Relaxed structures: I4/mmm ZrAl3(001) on I4/mmm TiAl3(001)

9 cells of ZrAl3(001) on 10 of TiAl3(001), with [100] along [130]; the film is strained by +0.7% and +0.7% in the plane and −0.4% along its normal. The learned potential PET-MAD placed the film on the substrate, for up to three pairs of terminations. DFT then relaxed up to 6 Å on each side of the interface, with the rest of the substrate held and the rest of the film rigid, and the same atoms of each slab alone.

The interface (198 Al, 30 Ti and 36 Zr atoms), relaxed in r2SCAN+rVV10:
264
Lattice="3.8156 11.4469 0 -11.4469 3.8156 0 0 0 40.96" pbc="T T F"
Al -3.816 1.908 6.656
Al 0 1.908 6.656
Al -9.541 3.818 6.656
Al -5.726 3.818 6.656
Al -1.91 3.818 6.656
Al -7.631 5.724 6.656
Al -3.816 5.724 6.656
Al 0 5.724 6.656
Al -9.541 7.633 6.656
Al -5.726 7.633 6.656
Al -1.91 7.633 6.656
Al 1.906 7.633 6.656
Al -7.631 9.539 6.656
Al -3.816 9.539 6.656
Al 0 9.539 6.656
Al -5.726 11.449 6.656
Al -1.91 11.449 6.656
Al 1.906 11.449 6.656
Al -7.631 13.355 6.656
Al -3.816 13.355 6.656
Ti -11.446 3.814 8.696
Ti -7.63 3.814 8.696
Ti -3.815 3.814 8.696
Ti 0.001 3.814 8.696
Ti -7.63 7.63 8.696
Ti -3.815 7.63 8.696
Ti 0.001 7.63 8.696
Ti -7.63 11.446 8.696
Ti -3.815 11.446 8.696
Ti 0.001 11.446 8.696
Al -5.724 1.908 8.755
Al -1.908 1.907 8.755
Al -9.54 5.723 8.755
Al -5.724 5.723 8.755
Al -1.908 5.723 8.755
Al 1.907 5.723 8.755
Al -5.724 9.539 8.755
Al -1.908 9.539 8.755
Al 1.907 9.539 8.755
Al -5.724 13.354 8.755
Al -3.816 1.907 10.842
Al 0 1.907 10.842
Al -9.54 3.816 10.841
Al -5.724 3.816 10.841
Al -1.909 3.816 10.841
Al -7.631 5.723 10.842
Al -3.816 5.723 10.842
Al 0 5.723 10.842
Al -9.54 7.632 10.841
Al -5.724 7.632 10.841
Al -1.909 7.632 10.841
Al 1.907 7.632 10.841
Al -7.632 9.538 10.842
Al -3.816 9.538 10.842
Al 0 9.538 10.842
Al -5.724 11.447 10.841
Al -1.909 11.447 10.841
Al 1.907 11.447 10.841
Al -7.631 13.354 10.842
Al -3.816 13.354 10.842
Al 0 -0.001 12.972
Ti -1.91 1.902 12.972
Al -7.633 3.812 12.982
Al -3.818 3.808 12.97
Al 0.002 3.817 12.986
Ti -9.541 5.723 12.966
Ti -5.726 5.723 12.958
Ti -1.906 5.723 12.959
Ti 1.908 5.724 12.966
Al -7.634 7.629 12.986
Al -3.815 7.638 12.97
Al 0.001 7.634 12.982
Ti -5.722 9.544 12.972
Ti -1.909 9.547 12.984
Ti 1.906 9.541 12.969
Al -7.632 11.447 12.972
Al -0.004 11.443 13.004
Al -3.812 11.45 13.004
Ti -1.908 13.346 12.984
Ti -5.723 13.352 12.969
Al -3.826 1.893 15.104
Al -0.003 1.926 15.089
Al -9.561 3.836 15.09
Al -5.715 3.781 15.08
Al -1.9 3.823 15.078
Al -7.652 5.71 15.104
Al -3.816 5.723 15.061
Al 0.019 5.736 15.104
Al -9.54 7.631 15.134
Al -5.732 7.623 15.078
Al 1.929 7.61 15.09
Al -1.918 7.665 15.08
Al -7.63 9.52 15.089
Al -0.01 9.531 15.137
Al -3.807 9.553 15.104
Al -5.72 11.449 15.109
Al 1.903 11.444 15.109
Al -7.632 13.354 15.082
Al -3.807 13.363 15.137
Al -1.908 11.447 15.168
Al -1.885 1.915 17.139
Al -5.695 5.642 17.094
Al -1.938 5.804 17.094
Al -5.748 9.531 17.138
Ti -7.673 3.823 17.208
Ti -3.735 3.795 17.176
Ti 0.04 7.623 17.209
Ti -3.898 7.652 17.177
Al 1.93 9.461 17.152
Ti -7.55 11.44 17.212
Ti 3.733 11.453 17.213
Al -5.747 13.432 17.151
Al -5.66 1.95 17.319
Ti -0.024 3.927 17.271
Al -9.633 5.726 17.276
Ti -7.609 7.519 17.271
Al -9.447 9.537 17.276
Al -1.973 9.496 17.32
Ti 0.014 11.358 17.422
Ti -3.831 11.536 17.421
Al -1.99 4.352 19.32
Al -5.642 7.093 19.32
Al 2.107 11.007 19.344
Al -5.924 11.888 19.344
Al -3.454 1.803 19.355
Al -0.302 2.148 19.395
Al -10.039 3.782 19.372
Al -5.106 4.086 19.351
Al -7.848 5.425 19.383
Al 0.216 6.021 19.382
Al -2.526 7.362 19.351
Al -9.539 7.631 19.416
Al 2.408 7.664 19.373
Al -0.185 9.042 19.432
Al -7.33 9.298 19.395
Al -4.179 9.645 19.355
Al -1.909 11.447 19.414
Al -3.631 13.852 19.432
Zr -7.631 13.355 21.422
Al -5.195 1.968 21.52
Al -0.042 4.332 21.515
Al -3.816 5.724 21.49
Al -7.59 7.116 21.515
Al -2.437 9.48 21.52
Zr 0.048 10.943 21.511
Zr -3.865 11.953 21.511
Al -1.173 0.682 21.718
Al -8.868 3.138 21.702
Zr -2.584 3.13 21.731
Zr -6.382 4.529 21.728
Zr -10.037 5.712 21.691
Zr -1.249 6.92 21.728
Zr -5.048 8.317 21.73
Al 1.236 8.31 21.702
Zr -9.042 9.551 21.691
Al -6.458 10.765 21.718
Al -1.908 11.448 23.646
Al -3.186 1.261 23.707
Al -6.999 2.506 23.693
Al -0.61 2.536 23.721
Al -10.802 3.786 23.69
Al -4.476 3.825 23.712
Al -8.255 5.092 23.736
Al -1.926 5.059 23.713
Al -5.706 6.389 23.713
Al 0.623 6.356 23.735
Al -9.539 7.632 23.709
Al -3.155 7.624 23.712
Al -7.022 8.912 23.721
Al -0.633 8.942 23.693
Al -4.446 10.187 23.706
Al 1.926 10.185 23.657
Al -8.277 11.478 23.69
Al -5.742 12.71 23.656
Zr -2.544 3.18 25.738
Zr -6.36 4.452 25.738
Zr -10.175 5.724 25.738
Zr -1.272 6.996 25.738
Zr -5.088 8.268 25.738
Zr -8.903 9.54 25.738
Zr 0 10.812 25.738
Zr -3.816 12.084 25.738
Zr -7.631 13.355 25.738
Al -1.272 0.637 25.857
Al -5.088 1.909 25.857
Al -8.903 3.181 25.857
Al 0 4.453 25.857
Al -3.816 5.724 25.857
Al -7.631 6.996 25.857
Al 1.272 8.268 25.857
Al -2.544 9.54 25.857
Al -6.36 10.812 25.857
Al -3.179 1.272 27.985
Al -6.995 2.544 27.985
Al -0.636 2.546 27.986
Al -10.811 3.816 27.985
Al -4.452 3.818 27.986
Al -8.267 5.09 27.986
Al -1.908 5.088 27.985
Al -5.723 6.36 27.985
Al 0.636 6.362 27.986
Al -9.539 7.631 27.985
Al -3.18 7.633 27.986
Al -6.995 8.905 27.986
Al -0.636 8.903 27.985
Al -4.451 10.175 27.985
Al 1.908 10.177 27.986
Al -8.267 11.447 27.985
Al -1.908 11.449 27.986
Al -5.723 12.721 27.986
Al -2.544 3.179 30.068
Al -6.359 4.451 30.068
Al -10.175 5.723 30.068
Al -1.272 6.994 30.068
Al -5.088 8.266 30.068
Al -8.903 9.538 30.068
Al 0 10.81 30.068
Al -3.816 12.082 30.068
Al -7.631 13.354 30.068
Zr -1.27 0.634 30.237
Zr -5.086 1.906 30.237
Zr -8.902 3.178 30.237
Zr 0.001 4.45 30.237
Zr -3.814 5.722 30.237
Zr -7.63 6.994 30.237
Zr 1.273 8.266 30.237
Zr -2.542 9.537 30.237
Zr -6.358 10.809 30.237
Al -3.181 1.274 32.247
Al -6.997 2.546 32.247
Al -0.638 2.544 32.247
Al -10.813 3.818 32.247
Al -4.454 3.816 32.247
Al -8.27 5.088 32.247
Al -1.909 5.09 32.247
Al -5.725 6.362 32.247
Al 0.634 6.36 32.247
Al -9.541 7.634 32.247
Al -3.182 7.632 32.247
Al -6.998 8.904 32.247
Al -0.638 8.906 32.247
Al -4.453 10.178 32.247
Al 1.905 10.175 32.247
Al -8.269 11.45 32.247
Al -1.91 11.447 32.247
Al -5.726 12.719 32.247
Zr -1.278 0.634 34.193
Zr -5.093 1.906 34.193
Zr -8.909 3.178 34.193
Zr -0.006 4.45 34.193
Zr -3.822 5.721 34.193
Zr -7.637 6.993 34.193
Zr 1.266 8.265 34.193
Zr -2.55 9.537 34.193
Zr -6.365 10.809 34.193
Al -2.548 3.181 34.381
Al -6.364 4.453 34.381
Al -10.18 5.725 34.381
Al -1.276 6.997 34.381
Al -5.092 8.269 34.381
Al -8.908 9.54 34.381
Al -0.004 10.812 34.381
Al -3.82 12.084 34.381
Al -7.636 13.356 34.381

The strained slab of I4/mmm ZrAl3(001) alone (108 Al and 36 Zr atoms), relaxed in r2SCAN+rVV10:
144
Lattice="3.8156 11.4469 0 -11.4469 3.8156 0 0 0 28" pbc="T T F"
Al -3.174 1.274 6.548
Al -6.99 2.546 6.548
Al -0.63 2.546 6.548
Al -10.806 3.818 6.548
Al -4.446 3.818 6.548
Al -8.262 5.09 6.548
Al -1.902 5.09 6.548
Al -5.718 6.362 6.548
Al 0.641 6.362 6.548
Al -9.534 7.634 6.548
Al -3.174 7.634 6.548
Al -6.99 8.906 6.548
Al -0.63 8.906 6.548
Al -4.446 10.178 6.548
Al 1.913 10.178 6.548
Al -8.262 11.45 6.548
Al -1.902 11.45 6.548
Al -5.718 12.722 6.548
Al -1.266 0.639 8.633
Al -5.082 1.91 8.633
Al -8.898 3.182 8.633
Al 0.006 4.454 8.633
Al -3.81 5.726 8.633
Al -7.626 6.998 8.633
Al 1.278 8.27 8.633
Al -2.538 9.542 8.633
Al -6.354 10.814 8.633
Zr -2.538 3.182 8.692
Zr -6.354 4.454 8.692
Zr -10.169 5.726 8.692
Zr -1.266 6.998 8.692
Zr -5.082 8.27 8.692
Zr -8.898 9.542 8.692
Zr 0.006 10.814 8.692
Zr -3.81 12.085 8.692
Zr -7.626 13.357 8.692
Al -3.174 1.275 10.758
Al -6.99 2.546 10.758
Al -0.63 2.547 10.758
Al -10.805 3.818 10.758
Al -4.446 3.818 10.758
Al -8.262 5.09 10.758
Al -1.902 5.09 10.758
Al -5.718 6.362 10.758
Al 0.642 6.362 10.758
Al -9.534 7.634 10.758
Al -3.174 7.634 10.758
Al -6.99 8.906 10.758
Al -0.63 8.906 10.758
Al -4.446 10.178 10.758
Al 1.913 10.178 10.758
Al -8.262 11.45 10.758
Al -1.902 11.45 10.758
Al -5.718 12.722 10.758
Zr -2.538 3.182 12.788
Zr -6.354 4.454 12.788
Zr -10.169 5.726 12.788
Zr -1.266 6.998 12.788
Zr -5.082 8.27 12.788
Zr -8.897 9.542 12.788
Zr 0.006 10.814 12.788
Zr -3.81 12.085 12.788
Zr -7.626 13.357 12.788
Al -1.266 0.639 12.907
Al -5.082 1.911 12.907
Al -8.898 3.183 12.907
Al 0.006 4.455 12.907
Al -3.81 5.726 12.907
Al -7.626 6.998 12.907
Al 1.278 8.27 12.907
Al -2.538 9.542 12.907
Al -6.354 10.814 12.907
Al -3.173 1.274 15.036
Al -6.989 2.546 15.036
Al -0.63 2.548 15.037
Al -10.805 3.818 15.036
Al -4.446 3.82 15.037
Al -8.261 5.092 15.037
Al -1.902 5.09 15.036
Al -5.717 6.362 15.036
Al 0.642 6.364 15.037
Al -9.533 7.633 15.036
Al -3.174 7.635 15.037
Al -6.989 8.907 15.037
Al -0.63 8.905 15.036
Al -4.445 10.177 15.036
Al 1.914 10.179 15.037
Al -8.261 11.449 15.036
Al -1.902 11.451 15.037
Al -5.718 12.723 15.037
Al -2.538 3.181 17.119
Al -6.354 4.453 17.119
Al -10.169 5.724 17.119
Al -1.266 6.996 17.119
Al -5.082 8.268 17.119
Al -8.897 9.54 17.119
Al 0.006 10.812 17.119
Al -3.81 12.084 17.119
Al -7.625 13.356 17.119
Zr -1.265 0.636 17.287
Zr -5.08 1.908 17.287
Zr -8.896 3.18 17.287
Zr 0.007 4.452 17.287
Zr -3.808 5.724 17.287
Zr -7.624 6.996 17.287
Zr 1.279 8.268 17.287
Zr -2.536 9.54 17.287
Zr -6.352 10.811 17.287
Al -3.175 1.276 19.297
Al -6.991 2.548 19.297
Al -0.632 2.546 19.297
Al -10.807 3.82 19.297
Al -4.448 3.818 19.297
Al -8.264 5.09 19.297
Al -1.903 5.092 19.297
Al -5.719 6.364 19.297
Al 0.64 6.362 19.297
Al -9.535 7.636 19.297
Al -3.176 7.634 19.297
Al -6.992 8.906 19.297
Al -0.632 8.908 19.297
Al -4.447 10.18 19.297
Al 1.911 10.178 19.297
Al -1.904 11.449 19.297
Al -8.263 11.452 19.297
Al -5.72 12.721 19.297
Zr -1.272 0.636 21.243
Zr -5.088 1.908 21.243
Zr -8.903 3.18 21.243
Zr 0 4.452 21.243
Zr -3.816 5.723 21.243
Zr -7.631 6.995 21.243
Zr 1.272 8.267 21.243
Zr -2.544 9.539 21.243
Zr -6.359 10.811 21.243
Al -2.542 3.183 21.432
Al -6.358 4.455 21.432
Al -10.174 5.727 21.432
Al -1.271 6.999 21.432
Al -5.086 8.271 21.432
Al -8.902 9.543 21.432
Al 0.001 10.814 21.432
Al -3.814 12.086 21.432
Al -7.63 13.358 21.432

The interface (198 Al, 30 Ti and 36 Zr atoms), relaxed in r2SCAN+rVV10:
264
Lattice="3.8156 11.4469 0 -11.4469 3.8156 0 0 0 40.96" pbc="T T F"
Al -3.816 1.908 6.608
Al 0 1.908 6.608
Al -9.541 3.818 6.608
Al -5.726 3.818 6.608
Al -1.91 3.818 6.608
Al -7.631 5.724 6.608
Al -3.816 5.724 6.608
Al 0 5.724 6.608
Al -9.541 7.633 6.608
Al -5.726 7.633 6.608
Al -1.91 7.633 6.608
Al 1.906 7.633 6.608
Al -7.631 9.539 6.608
Al -3.816 9.539 6.608
Al 0 9.539 6.608
Al -5.726 11.449 6.608
Al -1.91 11.449 6.608
Al 1.906 11.449 6.608
Al -7.631 13.355 6.608
Al -3.816 13.355 6.608
Ti -11.446 3.814 8.648
Ti -7.63 3.814 8.648
Ti -3.815 3.814 8.648
Ti 0.001 3.814 8.648
Ti -7.63 7.63 8.648
Ti -3.815 7.63 8.648
Ti 0.001 7.63 8.648
Ti -7.63 11.446 8.648
Ti -3.815 11.446 8.648
Ti 0.001 11.446 8.648
Al -5.724 1.908 8.707
Al -1.908 1.907 8.707
Al -9.54 5.723 8.707
Al -5.724 5.723 8.707
Al -1.908 5.723 8.707
Al 1.907 5.723 8.707
Al -5.724 9.539 8.707
Al -1.908 9.539 8.707
Al 1.907 9.539 8.707
Al -5.724 13.354 8.707
Al -3.816 1.907 10.794
Al 0 1.907 10.794
Al -9.54 3.816 10.793
Al -5.724 3.816 10.793
Al -1.909 3.816 10.793
Al -7.631 5.723 10.794
Al -3.816 5.723 10.794
Al 0 5.723 10.794
Al -9.54 7.632 10.793
Al -5.724 7.632 10.793
Al -1.909 7.632 10.793
Al 1.907 7.632 10.793
Al -7.632 9.538 10.794
Al -3.816 9.538 10.794
Al 0 9.538 10.794
Al -5.724 11.447 10.793
Al -1.909 11.447 10.793
Al 1.907 11.447 10.793
Al -7.631 13.354 10.794
Al -3.816 13.354 10.794
Al -0.002 0 12.949
Ti -5.722 1.912 12.924
Ti -1.91 1.903 12.924
Al -7.63 3.815 12.949
Al -3.82 3.818 12.943
Al -0.009 3.812 12.944
Ti -9.542 5.717 12.921
Ti -5.721 5.73 12.914
Ti -1.911 5.724 12.928
Ti 1.902 5.724 12.906
Al -7.638 7.625 12.907
Al -3.804 7.63 12.948
Al -0.013 7.632 12.948
Ti -5.719 9.538 12.906
Ti -1.905 9.537 12.928
Ti 1.905 9.531 12.914
Al -3.808 11.45 12.944
Al 0.003 11.444 12.943
Al -7.626 11.453 12.907
Ti -5.722 13.361 12.921
Al -5.745 3.814 15.04
Al -1.942 3.843 15.047
Al -7.657 5.719 15.044
Al -0.065 5.715 15.05
Al -9.539 7.593 15.029
Al -5.731 7.609 15.016
Al 1.915 7.653 15.016
Al -7.632 9.539 14.977
Al -3.751 9.546 15.05
Al -1.875 11.419 15.047
Al 1.928 11.447 15.04
Al -5.725 11.484 15.029
Al -7.606 13.358 15.044
Al -3.816 1.907 15.055
Al -0.007 1.931 15.08
Al -9.54 3.815 15.105
Al -3.81 5.738 15.085
Al -1.908 7.631 15.109
Al -0.006 9.524 15.085
Al -3.809 13.331 15.08
Al -9.518 9.537 16.873
Al -5.745 9.54 16.873
Al -5.819 5.822 17.081
Al 2.002 9.44 17.081
Ti -0.074 0.141 17.238
Al -1.91 2.157 17.189
Ti -7.559 3.675 17.238
Ti -4.096 3.804 17.184
Ti 0.037 3.91 17.181
Ti -7.656 7.706 17.209
Ti -7.607 11.371 17.209
Ti -3.854 11.351 17.181
Ti 0.28 11.458 17.184
Al -1.907 13.105 17.189
Al -9.427 5.72 17.261
Ti -0.012 7.483 17.256
Ti -3.804 7.779 17.256
Al -5.837 13.358 17.261
Al -2.107 5.661 17.401
Al -1.709 9.601 17.402
Al -9.54 3.816 19.379
Al -4.365 6.238 19.503
Al 0.548 9.026 19.502
Al -1.931 1.07 19.572
Al -5.701 2.747 19.572
Al -0.516 5.146 19.591
Zr -7.039 5.188 19.646
Zr 1.964 6.441 19.578
Zr -5.78 8.822 19.578
Al -3.301 10.116 19.592
Zr 3.222 10.075 19.646
Zr 0.576 2.506 19.666
Zr -2.957 3.729 19.688
Zr -1.908 7.631 19.672
Zr -0.86 11.534 19.688
Zr -4.392 12.757 19.666
Al -8.342 7.651 19.792
Al -6.921 11.428 19.792
Al -0.008 0.596 21.68
Al -3.816 1.908 21.696
Al -7.624 3.221 21.68
Al -1.243 3.159 21.735
Al -5.056 4.475 21.668
Al 1.258 4.477 21.696
Al -8.937 5.703 21.696
Al -2.511 5.71 21.683
Al -6.353 6.987 21.695
Al 0.021 7.021 21.672
Al -3.838 8.242 21.672
Al 2.536 8.276 21.695
Al -7.632 9.54 21.699
Al -1.305 9.553 21.683
Al -5.075 10.786 21.696
Al 1.239 10.789 21.668
Al -2.573 12.104 21.735
Al -6.327 13.376 21.695
Zr 0.641 2.529 23.727
Zr -3.175 3.818 23.713
Zr -6.989 5.093 23.722
Zr 1.904 6.364 23.737
Zr -1.908 7.632 23.707
Zr -5.72 8.899 23.737
Zr 3.173 10.171 23.722
Zr -0.641 11.446 23.713
Zr -4.457 12.735 23.727
Al -1.909 1.264 23.849
Al -5.723 2.552 23.849
Al -8.271 7.634 23.847
Al -6.992 11.446 23.847
Al -9.539 3.816 23.865
Al -0.63 5.088 23.857
Al -4.448 6.359 23.856
Al 0.632 8.904 23.855
Al -3.186 10.176 23.856
Al 0 0.635 25.965
Al -3.816 1.907 25.965
Al -7.631 3.179 25.965
Al -1.272 3.181 25.966
Al -5.088 4.453 25.966
Al 1.272 4.451 25.965
Al -8.903 5.725 25.966
Al -2.544 5.723 25.965
Al -6.359 6.995 25.965
Al 0 6.997 25.966
Al -3.816 8.269 25.966
Al 2.544 8.267 25.965
Al -7.632 9.541 25.966
Al -1.272 9.539 25.965
Al -5.087 10.81 25.965
Al 1.271 10.812 25.966
Al -2.544 12.084 25.966
Al -6.36 13.356 25.966
Al 0.633 2.544 28.096
Al -3.182 3.816 28.096
Al -6.998 5.087 28.096
Al 1.905 6.359 28.096
Al -1.91 7.631 28.096
Al -5.726 8.903 28.096
Al 3.177 10.175 28.096
Al -0.639 11.447 28.096
Al -4.454 12.719 28.096
Zr -1.91 1.272 28.215
Zr -5.726 2.544 28.215
Zr -9.541 3.816 28.215
Zr -0.638 5.088 28.215
Zr -4.454 6.359 28.215
Zr -8.27 7.631 28.215
Zr 0.633 8.903 28.215
Zr -3.182 10.175 28.215
Zr -6.998 11.447 28.215
Al -0.005 0.634 30.221
Al -3.821 1.906 30.221
Al -7.637 3.178 30.221
Al -1.276 3.179 30.222
Al 1.266 4.45 30.221
Al -5.091 4.451 30.222
Al -8.907 5.723 30.222
Al -2.549 5.722 30.221
Al -6.365 6.994 30.221
Al -0.004 6.995 30.222
Al -3.82 8.267 30.222
Al 2.538 8.265 30.221
Al -7.635 9.539 30.222
Al -1.277 9.537 30.221
Al -5.093 10.809 30.221
Al 1.268 10.811 30.222
Al -2.548 12.083 30.222
Al -6.363 13.354 30.222
Zr -1.913 1.271 32.245
Zr -5.728 2.543 32.245
Zr -9.544 3.815 32.245
Zr -0.641 5.087 32.245
Zr -4.457 6.359 32.245
Zr -8.272 7.631 32.245
Zr 0.631 8.902 32.245
Zr -3.185 10.174 32.245
Zr -7 11.446 32.245
Al 0.629 2.544 32.348
Al -3.186 3.816 32.348
Al -7.002 5.087 32.348
Al 1.901 6.359 32.348
Al -1.914 7.631 32.348
Al -5.73 8.903 32.348
Al 3.173 10.175 32.348
Al -0.643 11.447 32.348
Al -4.458 12.719 32.348
Al -0.009 0.636 34.434
Al -3.824 1.908 34.434
Al -7.64 3.179 34.434
Al -1.275 3.179 34.433
Al -5.09 4.451 34.433
Al 1.263 4.451 34.434
Al -8.906 5.723 34.433
Al -2.552 5.723 34.434
Al -6.368 6.995 34.434
Al -0.003 6.994 34.433
Al -3.819 8.266 34.433
Al 2.535 8.267 34.434
Al -7.634 9.538 34.433
Al -1.28 9.539 34.434
Al -5.096 10.811 34.434
Al 1.269 10.81 34.433
Al -2.547 12.082 34.433
Al -6.362 13.354 34.433

The strained slab of I4/mmm ZrAl3(001) alone (108 Al and 36 Zr atoms), relaxed in r2SCAN+rVV10:
144
Lattice="3.8156 11.4469 0 -11.4469 3.8156 0 0 0 28" pbc="T T F"
Al -1.912 1.273 6.537
Al -5.728 2.545 6.537
Al -9.544 3.817 6.537
Al -0.64 5.089 6.537
Al -4.456 6.361 6.537
Al -8.271 7.632 6.537
Al 0.631 8.904 6.537
Al -3.184 10.177 6.537
Al -7 11.448 6.537
Zr 0.632 2.545 6.727
Zr -3.184 3.817 6.727
Zr -7 5.088 6.727
Zr 1.903 6.36 6.727
Zr -1.912 7.632 6.727
Zr -5.727 8.905 6.727
Zr 3.175 10.176 6.727
Zr -0.64 11.448 6.727
Zr -4.456 12.72 6.727
Al -0.004 0.637 8.673
Al -3.82 1.909 8.673
Al -7.636 3.181 8.673
Al -1.276 3.181 8.673
Al -5.092 4.453 8.673
Al 1.267 4.453 8.673
Al -8.907 5.725 8.673
Al -2.548 5.725 8.673
Al -6.364 6.997 8.673
Al -0.004 6.997 8.673
Al -3.82 8.269 8.673
Al 2.539 8.268 8.673
Al -7.635 9.54 8.673
Al -1.276 9.54 8.673
Al -5.092 10.812 8.673
Al 1.268 10.812 8.673
Al -2.548 12.084 8.673
Al -6.364 13.356 8.673
Zr 0.632 2.545 10.705
Zr -3.184 3.817 10.705
Zr -7 5.088 10.705
Zr 1.903 6.36 10.705
Zr -1.912 7.632 10.705
Zr -5.728 8.904 10.705
Zr 3.175 10.176 10.705
Zr -0.64 11.448 10.705
Zr -4.456 12.72 10.705
Al -1.912 1.273 10.837
Al -5.727 2.545 10.837
Al -9.543 3.817 10.837
Al -0.64 5.089 10.837
Al -4.455 6.36 10.837
Al -8.271 7.632 10.837
Al 0.632 8.904 10.837
Al -3.183 10.176 10.837
Al -6.999 11.448 10.837
Al -0.003 0.637 12.961
Al -3.818 1.908 12.961
Al -7.634 3.18 12.961
Al -1.275 3.182 12.962
Al -5.09 4.454 12.962
Al 1.269 4.452 12.961
Al -8.906 5.726 12.962
Al -2.547 5.724 12.961
Al -6.362 6.996 12.961
Al -0.003 6.998 12.962
Al -3.819 8.27 12.962
Al 2.541 8.268 12.961
Al -7.634 9.542 12.962
Al -1.275 9.54 12.961
Al -5.09 10.812 12.961
Al 1.269 10.814 12.962
Al -2.547 12.085 12.962
Al -6.362 13.357 12.962
Al 0.631 2.545 15.092
Al -3.185 3.817 15.092
Al -7.001 5.089 15.092
Al 1.902 6.361 15.092
Al -1.913 7.632 15.092
Al -5.729 8.904 15.092
Al 3.174 10.176 15.092
Al -0.641 11.448 15.092
Al -4.457 12.72 15.092
Zr -1.913 1.273 15.21
Zr -5.729 2.545 15.21
Zr -9.544 3.817 15.21
Zr -0.641 5.089 15.21
Zr -4.457 6.361 15.21
Zr -8.272 7.632 15.21
Zr 0.631 8.904 15.21
Zr -3.185 10.176 15.21
Zr -7.001 11.448 15.21
Al -0.008 0.635 17.216
Al -3.824 1.907 17.216
Al -7.639 3.179 17.216
Al -1.279 3.181 17.217
Al -5.094 4.453 17.217
Al 1.264 4.451 17.216
Al -8.91 5.724 17.217
Al -2.552 5.723 17.216
Al -6.367 6.995 17.216
Al -0.007 6.996 17.217
Al -3.822 8.268 17.217
Al 2.536 8.267 17.216
Al -7.638 9.54 17.217
Al -1.28 9.539 17.216
Al -5.096 10.81 17.216
Al 1.265 10.812 17.217
Al -2.55 12.084 17.217
Al -6.366 13.356 17.217
Zr -1.916 1.272 19.241
Zr -5.731 2.544 19.241
Zr -9.547 3.816 19.241
Zr -0.644 5.088 19.241
Zr -4.459 6.36 19.241
Zr -8.275 7.632 19.241
Zr 0.628 8.904 19.241
Zr -3.187 10.176 19.241
Zr -7.003 11.447 19.241
Al 0.627 2.545 19.343
Al -3.189 3.817 19.343
Al -7.005 5.089 19.343
Al 1.899 6.361 19.343
Al -1.917 7.632 19.343
Al -5.733 8.904 19.343
Al 3.17 10.176 19.343
Al -0.645 11.448 19.343
Al -4.461 12.72 19.343
Al -0.011 0.637 21.43
Al -3.827 1.909 21.43
Al -7.643 3.181 21.43
Al -1.277 3.18 21.428
Al -5.093 4.452 21.428
Al 1.261 4.453 21.43
Al -8.909 5.724 21.428
Al -2.555 5.724 21.43
Al -6.371 6.996 21.43
Al -0.006 6.996 21.428
Al -3.821 8.268 21.428
Al 2.532 8.268 21.43
Al -7.637 9.539 21.428
Al -1.283 9.54 21.43
Al -5.099 10.812 21.43
Al 1.266 10.811 21.428
Al -2.549 12.083 21.428
Al -6.365 13.355 21.428
